Relaxed structures: F-43m AlSb(110) on F-43m CuI(110)

1 cell of AlSb(110) on 1 of CuI(110), with [1-10] along [1-10]; the film is strained by −2.9% and −2.9% in the plane and +2.1% along its normal. The learned potential PET-MAD placed the film on the substrate, for up to three pairs of terminations. DFT then relaxed up to 6 Å on each side of the interface, with the rest of the substrate held and the rest of the film rigid, and the same atoms of each slab alone.

The interface (11 Al, 9 Cu, 9 I and 11 Sb atoms), relaxed in r2SCAN+rVV10:
40
Lattice="4.2321 0 0 0 5.9851 0 0 0 56" pbc="T T F"
I 2.1 1.431 7.109
Cu 4.214 0.667 8.3
Cu 2.138 2.717 9.291
I 0.013 4.346 9.423
Cu 0.006 5.941 11.424
I 2.12 1.448 11.546
Cu 2.116 2.993 13.62
I 0 4.489 13.62
Cu 0 0 15.736
I 2.116 1.496 15.736
Cu 2.116 2.993 17.852
I 0 4.489 17.852
Cu 0.004 0.013 19.95
I 2.119 1.504 19.971
Cu 2.122 3.018 22.085
I 0.006 4.502 22.056
I 2.126 1.44 24.153
Cu 0.01 5.858 24.297
Sb 0.012 4.366 26.284
Al 2.128 2.872 26.532
Sb 2.13 1.246 28.606
Al 0.013 5.674 28.58
Al 2.132 2.708 30.826
Sb 0.016 4.256 30.822
Sb 2.132 1.26 33.046
Al 0.019 5.697 33.046
Al 2.135 2.705 35.273
Sb 0.016 4.253 35.272
Sb 2.132 1.26 37.498
Al 0.019 5.697 37.499
Al 2.135 2.705 39.725
Sb 0.016 4.253 39.725
Sb 2.132 1.26 41.951
Al 0.019 5.697 41.951
Al 2.136 2.729 44.14
Sb 0.019 4.281 44.203
Sb 2.136 1.25 46.335
Al 0.021 5.666 46.51
Al 2.13 3.219 48.062
Sb 0.014 4.486 48.91

The strained slab of F-43m AlSb(110) alone (11 Al and 11 Sb atoms), relaxed in r2SCAN+rVV10:
22
Lattice="4.2321 0 0 0 5.9851 0 0 0 35.84" pbc="T T F"
Sb 0.013 4.495 6.509
Al 2.126 3.236 7.367
Al 0.023 5.678 8.908
Sb 2.139 1.261 9.086
Sb 0.021 4.292 11.214
Al 2.136 2.739 11.281
Sb 2.138 1.267 13.468
Al 0.024 5.704 13.468
Al 2.14 2.712 15.694
Sb 0.022 4.26 15.694
Sb 2.138 1.267 17.92
Al 0.024 5.704 17.921
Al 2.14 2.712 20.147
Sb 0.022 4.26 20.146
Sb 2.138 1.267 22.373
Al 0.024 5.704 22.373
Al 2.141 2.735 24.561
Sb 0.025 4.288 24.625
Sb 2.141 1.257 26.757
Al 0.026 5.673 26.932
Al 2.136 3.226 28.484
Sb 0.019 4.492 29.331
